Relaxed surfaces of CsAuCd2 (R3m)

Miller indices refer to the conventional cell with roughly a = 5.0 Å, c = 20.0 Å. A slab's termination, or an adsorbate's site, needn't be the most stable one. Unless it was free, the lattice is the bulk crystal's, which may come from another functional.

A (0001) slab (4 Au, 8 Cd and 4 Cs atoms), relaxed in r2SCAN with the first 2 atoms held:
16
Lattice="4.896 0 0 0 8.4802 0 0 0 29.71" pbc="T T F"
Cs 0 2.827 14.855
Cs 2.448 7.067 14.855
Cs 0 8.458 8.532
Cd 0 2.869 11.216
Cd 2.448 7.054 11.208
Cd 2.448 1.435 11.756
Au 2.448 4.256 11.798
Au 0 0.016 11.901
Cd 0 5.663 11.867
Cd 2.448 1.452 17.681
Cd 0 0.019 18.228
Cd 2.448 4.243 18.448
Au 2.448 7.098 18.416
Au 0 2.822 18.473
Cd 0 5.679 18.589
Cs 2.448 1.199 21.132

A (0001) slab (2 Au, 4 Cd and 2 Cs atoms), relaxed in r2SCAN with the first 4 atoms held:
8
Lattice="4.896 0 0 -2.448 4.2401 0 0 0 26.6998" pbc="T T F"
Cs 0 0 11.845
Cd 0 2.827 14.855
Cd 2.448 1.413 15.411
Au 0 0 15.463
Cd 0 0 8.249
Au 2.448 1.413 8.822
Cd 0 2.827 8.828
Cs 0 2.827 18.345

A (01-15) slab (6 Au, 12 Cd and 6 Cs atoms), relaxed in r2SCAN with the first 8 atoms held:
24
Lattice="4.896 0 0 2.448 9.714 0 0 0 32.4609" pbc="T T F"
Cd 4.896 0.873 14.008
Au 4.896 9.595 15.016
Cs 2.448 4.027 15.293
Cd 2.448 8.149 15.543
Cd 4.896 7.502 16.918
Au 2.448 6.51 17.925
Cs 4.896 0.943 18.202
Cd 4.896 5.065 18.453
Cd 4.896 7.328 8.633
Cs 4.896 0.641 9.224
Au 2.448 6.246 9.523
Cd 4.896 4.585 9.721
Cd 2.448 4.027 11.229
Au 4.896 2.928 12.094
Cs 4.896 7.145 12.387
Cd 2.448 1.451 12.556
Cd 2.448 4.555 19.954
Au 4.896 3.554 20.927
Cs 4.896 7.565 21.127
Cd 2.448 1.953 21.226
Cd 4.896 1.479 22.791
Au 2.448 0.328 23.614
Cs 2.448 4.315 24.111
Cd 2.448 8.622 24.193

A (10-14) slab (5 Au, 10 Cd and 5 Cs atoms), relaxed in r2SCAN with the first 7 atoms held:
20
Lattice="4.896 0 0 0 8.7398 0 0 0 31.0763" pbc="T T F"
Au 2.448 0.041 13.186
Cd 0 0.492 14.657
Cd 2.448 1.83 15.375
Cs 2.448 6.022 15.526
Au 0 2.784 16.419
Cd 2.448 3.235 17.891
Cd 0 4.573 18.609
Cd 0 3.528 8.431
Cs 2.448 0.207 8.648
Cd 2.448 4.842 9.083
Au 0 6.025 9.995
Cd 2.448 6.479 11.475
Cd 0 7.916 12.08
Cs 0 3.199 12.224
Cs 0 0.004 18.681
Au 2.448 5.486 19.704
Cd 0 5.882 21.189
Cd 2.448 7.537 21.664
Au 0 8.623 22.136
Cs 2.448 2.779 22.248

A (10-11) slab (4 Au, 8 Cd and 4 Cs atoms), relaxed in r2SCAN with the first 6 atoms held:
16
Lattice="4.896 0 0 -2.448 6.8132 0 0 0 31.7041" pbc="T T F"
Au 2.448 4.451 13.71
Cs 2.448 0.912 14.46
Cd 0 4.149 15.218
Cd 2.448 4.987 16.486
Au 0 5.331 17.858
Cs 0 1.791 18.608
Cd 2.448 3.083 8.27
Au 0 3.507 9.631
Cs 2.448 6.69 9.694
Cd 2.448 3.041 11.22
Cd 0 4.295 12.311
Cd 2.448 4.92 19.427
Cd 0 6.122 20.54
Au 2.448 6.285 22.008
Cs 2.448 2.656 22.988
Cd 0 5.752 23.393
